Relaxed point defects in BeCdGe2P4 (I-4)

Each is one defect in a periodic cell, named by the atoms that it adds and removes. Nearby atoms may have rearranged, and its site needn't be the most stable one. Unless it was free, the lattice is the bulk crystal's, which may come from another functional.

Cd in place of one Ge atom (Be6Cd7Ge11P24, charge -2), relaxed in r2SCAN:
48
Lattice="2.7213 -8.1639 -5.3681 2.7213 8.1639 -5.3681 8.1639 -2.7213 5.3681" pbc="T T T"
Be 5.435 -0.004 -10.698
Cd 5.403 -2.708 -8.073
P 3.802 -1.459 -6.664
P 7.091 1.449 -6.652
P 6.92 -4.055 -6.593
P 9.364 -1.365 -6.594
P 3.962 4.112 -6.59
Ge 5.44 -5.431 -5.387
Cd 5.432 -0.002 -5.397
Be 8.148 -2.758 -5.33
Ge 10.856 -0.053 -5.35
Be 2.708 2.781 -5.326
P 6.822 -6.947 -4.203
P 9.514 -3.964 -4.183
P 4.104 -3.942 -4.158
P 6.871 -1.609 -4.073
P 12.198 -1.532 -4.099
P 9.553 1.472 -4.111
P 3.994 1.623 -4.093
P 6.781 3.937 -4.14
P 4.134 6.956 -4.119
Ge 5.492 -8.098 -2.681
Cd 2.753 -5.461 -2.68
Cd 8.159 -5.455 -2.692
Ge 5.508 -2.765 -2.685
Ge 10.834 -2.791 -2.673
Cd 2.74 0.022 -2.687
Cd 8.162 -0.047 -2.673
Ge 5.365 2.756 -2.694
Cd 8.161 5.439 -2.687
P 4.255 -1.395 -1.26
P 6.652 1.402 -1.287
P 9.614 -6.876 -1.22
P 6.71 -4.075 -1.183
P 9.707 -1.361 -1.206
P 1.201 1.366 -1.211
P 9.669 4.057 -1.225
Be 10.834 -5.481 -0.033
Be 5.509 -5.431 0.01
Ge 2.747 -2.704 -0.001
Ge 8.204 -2.701 -0.011
Be 5.475 0.007 -0.042
Ge 8.128 2.722 -0.024
P 9.512 -4.221 1.234
P 6.832 -1.228 1.218
P 9.459 1.236 1.197
Ge 8.18 -5.447 2.692
Ge 8.161 -0.004 2.689

Cd in place of one Ge atom (Be6Cd7Ge11P24, charge -1, atomic moments summing to 0.6 μB), relaxed in r2SCAN:
48
Lattice="2.7213 -8.1639 -5.3681 2.7213 8.1639 -5.3681 8.1639 -2.7213 5.3681" pbc="T T T"
Be 5.44 -0.002 -10.708
Cd 5.405 -2.685 -8.059
Cd 5.467 2.699 -8.038
P 6.913 -4.051 -6.593
P 3.777 -1.443 -6.63
P 9.359 -1.358 -6.599
P 7.106 1.436 -6.646
P 3.96 4.108 -6.587
Ge 5.444 -5.437 -5.391
Be 8.147 -2.748 -5.352
Ge 10.858 -0.052 -5.359
Cd 5.446 0.003 -5.409
P 6.83 -6.943 -4.207
P 4.108 -3.957 -4.15
P 9.497 -3.969 -4.19
P 6.886 -1.609 -4.052
P 12.207 -1.527 -4.106
P 9.555 1.467 -4.113
P 3.986 1.61 -4.084
P 6.779 3.942 -4.142
P 4.126 6.958 -4.123
Ge 5.497 -8.102 -2.707
Cd 8.16 -5.459 -2.688
Ge 5.498 -2.768 -2.68
Ge 10.834 -2.792 -2.711
Cd 2.74 0.012 -2.671
Cd 8.169 -0.031 -2.662
Ge 5.367 2.765 -2.702
P 6.647 1.404 -1.28
P 9.616 -6.878 -1.222
P 6.713 -4.08 -1.183
P 4.255 -1.397 -1.248
P 9.718 -1.386 -1.202
P 1.203 1.37 -1.212
P 9.668 4.063 -1.225
Be 10.821 -5.497 -0.024
Be 5.506 -5.424 0.008
Ge 2.742 -2.705 -0.001
Ge 8.198 -2.712 -0.006
Be 5.478 0.004 -0.04
Be 10.87 0.063 0.025
Ge 8.129 2.727 -0.035
P 9.515 -4.223 1.243
P 6.835 -1.23 1.216
P 9.461 1.254 1.215
Ge 8.176 -5.446 2.689
Cd 5.441 -2.721 2.678
Ge 8.162 -0.007 2.686

Ge in place of one Be atom (Be5Cd6Ge13P24, charge +2), loosely relaxed in r2SCAN:
48
Lattice="2.7213 -8.1639 -5.3681 2.7213 8.1639 -5.3681 8.1639 -2.7213 5.3681" pbc="T T T"
Cd 5.388 -2.774 -8.009
P 6.963 -4.094 -6.598
P 3.949 -1.349 -6.581
P 9.376 -1.342 -6.596
P 6.943 1.356 -6.57
P 3.926 4.1 -6.592
Be 2.732 -2.728 -5.364
Be 8.154 -2.706 -5.35
Ge 5.443 0.002 -5.364
Be 2.719 2.707 -5.364
Ge 5.484 -5.404 -5.333
P 6.787 -6.947 -4.149
P 4.108 -3.941 -4.141
P 9.544 -3.939 -4.15
P 6.775 -1.495 -4.141
P 12.166 -1.418 -4.053
P 4.108 1.504 -4.15
P 9.538 1.491 -4.144
P 6.774 3.931 -4.147
P 4.155 6.858 -4.048
Cd 8.165 -5.442 -2.691
Ge 5.459 -2.727 -2.682
Cd 2.77 -0.065 -2.749
Cd 8.164 -0.015 -2.691
Ge 5.439 2.715 -2.681
Ge 5.464 -8.106 -2.643
Cd 2.772 -5.403 -2.642
Ge 10.857 -2.767 -2.641
P 1.317 1.427 -1.331
P 9.573 4.009 -1.332
P 9.676 -6.82 -1.238
P 6.668 -4.074 -1.236
P 4.231 -1.386 -1.236
P 9.663 -1.378 -1.232
P 6.656 1.363 -1.246
Ge 8.133 -8.123 -0.052
Be 5.456 -5.429 0.013
Ge 2.751 -2.754 -0.049
Ge 8.161 -2.728 -0.03
Ge 0.003 0 -0.004
Be 5.441 -0.005 -0.004
Ge 8.113 2.685 0.023
P 9.502 -4.225 1.195
P 6.824 -1.235 1.195
P 9.499 1.217 1.212
Ge 8.205 -5.468 2.64
Cd 5.389 -2.667 2.622
Ge 8.121 0.014 2.643

Ge in place of one Be atom (Be5Cd6Ge13P24, charge +1, atomic moments summing to 0.5 μB), relaxed in r2SCAN:
48
Lattice="2.7213 -8.1639 -5.3681 2.7213 8.1639 -5.3681 8.1639 -2.7213 5.3681" pbc="T T T"
Ge 5.464 0.008 -10.631
Cd 5.401 -2.759 -8.032
P 6.971 -4.087 -6.614
P 3.946 -1.335 -6.604
P 9.383 -1.324 -6.589
P 6.943 1.346 -6.609
P 3.935 4.096 -6.589
Ge 5.481 -5.407 -5.36
Be 2.733 -2.721 -5.376
Be 8.165 -2.701 -5.363
Ge 5.448 0.007 -5.381
Be 2.724 2.712 -5.359
Ge 5.535 5.335 -5.381
P 6.776 -6.951 -4.154
P 4.113 -3.94 -4.154
P 9.542 -3.936 -4.152
P 6.782 -1.492 -4.153
P 12.087 -1.353 -4.083
P 4.108 1.493 -4.145
P 9.47 1.553 -4.135
P 6.852 3.87 -4.138
P 4.237 6.772 -4.088
Ge 5.458 -8.15 -2.667
Cd 8.17 -5.452 -2.698
Cd 2.746 -5.413 -2.672
Ge 5.461 -2.721 -2.695
Ge 10.849 -2.73 -2.655
Cd 2.762 -0.074 -2.726
Cd 8.155 -0.005 -2.684
Ge 5.459 2.704 -2.687
P 6.672 -4.069 -1.251
P 1.299 1.429 -1.329
P 9.607 4.033 -1.307
P 9.661 -6.82 -1.22
P 4.236 -1.411 -1.231
P 9.653 -1.372 -1.221
P 6.647 1.358 -1.225
Ge 8.071 -8.069 -0.002
Be 5.457 -5.437 -0.022
Ge 8.154 -2.726 -0.021
Be 5.431 -0.014 0.003
Ge 8.126 2.703 0.008
P 9.497 -4.232 1.198
P 6.814 -1.231 1.208
P 9.488 1.221 1.211
Ge 8.187 -5.463 2.656
Cd 5.396 -2.675 2.65
Ge 8.117 0.021 2.658

Ge in place of one Cd atom (Be6Cd5Ge13P24, charge +2), loosely relaxed in r2SCAN:
48
Lattice="2.7213 -8.1639 -5.3681 2.7213 8.1639 -5.3681 8.1639 -2.7213 5.3681" pbc="T T T"
Cd 5.446 -2.73 -8.058
P 6.857 1.396 -6.696
P 4.023 4.025 -6.709
P 6.922 -4.092 -6.574
P 3.936 -1.387 -6.579
P 9.37 -1.315 -6.577
Ge 5.444 -5.49 -5.38
Be 8.156 -2.714 -5.357
Ge 5.369 -0.004 -5.369
Be 2.737 2.684 -5.39
Be 2.776 -8.156 -5.345
P 9.61 -3.898 -4.175
P 6.721 -1.519 -4.172
P 9.505 1.488 -4.174
P 4.12 6.903 -4.16
P 6.817 -6.922 -4.147
P 4.037 -4.027 -4.054
P 12.29 -1.431 -4.059
P 4.086 1.498 -4.132
P 6.776 3.941 -4.118
Ge 5.466 -8.158 -2.739
Ge 2.724 -5.455 -2.702
Cd 8.2 -5.39 -2.715
Cd 2.706 -0.016 -2.691
Cd 8.131 -0.029 -2.71
Ge 5.423 2.716 -2.661
Cd 8.176 5.44 -2.664
Ge 5.422 -2.713 -2.632
Ge 10.891 -2.73 -2.623
P 9.683 -6.81 -1.267
P 6.678 -4.058 -1.24
P 9.648 -1.372 -1.239
P 4.226 -1.346 -1.22
P 1.221 1.373 -1.238
P 6.674 1.378 -1.237
P 9.706 4.039 -1.212
Ge 8.168 -8.103 -0.031
Be 10.84 -5.472 0.026
Be 5.416 -5.397 -0.022
Ge 2.779 -2.729 -0.016
Ge 8.153 -2.707 -0.001
Be 5.475 0.011 0.012
Ge 8.181 2.709 -0.017
P 9.493 -4.217 1.209
P 6.827 -1.225 1.238
P 9.535 1.223 1.198
Ge 8.152 -5.443 2.625
Ge 8.193 -0.003 2.662

Ge in place of one Cd atom (Be6Cd5Ge13P24, charge +1, atomic moments summing to 0.4 μB), loosely relaxed in r2SCAN:
48
Lattice="2.7213 -8.1639 -5.3681 2.7213 8.1639 -5.3681 8.1639 -2.7213 5.3681" pbc="T T T"
Cd 5.453 -2.719 -8.059
Ge 5.446 2.729 -8.013
P 6.905 1.365 -6.669
P 3.921 4.035 -6.722
P 6.943 -4.1 -6.597
P 3.937 -1.382 -6.574
P 9.367 -1.318 -6.577
Ge 5.455 -5.48 -5.395
Be 8.16 -2.72 -5.362
Ge 5.397 -0.008 -5.374
Be 2.772 -8.125 -5.335
P 6.811 -6.929 -4.152
P 9.612 -3.901 -4.165
P 6.728 -1.531 -4.166
P 9.446 1.511 -4.173
P 4.102 6.934 -4.168
P 4.043 -4.041 -4.077
P 12.32 -1.424 -4.061
P 4.101 1.495 -4.139
P 6.816 3.94 -4.144
Ge 5.461 -8.166 -2.728
Cd 8.204 -5.405 -2.715
Cd 2.718 -0.027 -2.697
Cd 8.123 -0.031 -2.697
Ge 5.461 2.72 -2.684
Ge 5.415 -2.732 -2.643
Ge 10.918 -2.718 -2.636
P 9.677 -6.821 -1.259
P 6.678 -4.065 -1.242
P 4.224 -1.37 -1.219
P 9.655 -1.379 -1.245
P 1.232 1.372 -1.244
P 6.673 1.381 -1.225
P 9.699 4.075 -1.207
Ge 8.155 -8.103 0.006
Be 10.842 -5.475 0.02
Be 5.418 -5.394 -0.026
Ge 2.743 -2.754 -0.018
Ge 8.153 -2.714 -0.004
Be 5.467 0.003 0.008
Be 10.893 -0.038 -0.021
Ge 8.193 2.719 -0.019
P 9.483 -4.227 1.209
P 6.834 -1.221 1.236
P 9.542 1.223 1.199
Ge 8.103 -5.433 2.623
Cd 5.453 -2.707 2.709
Ge 8.196 0.005 2.67
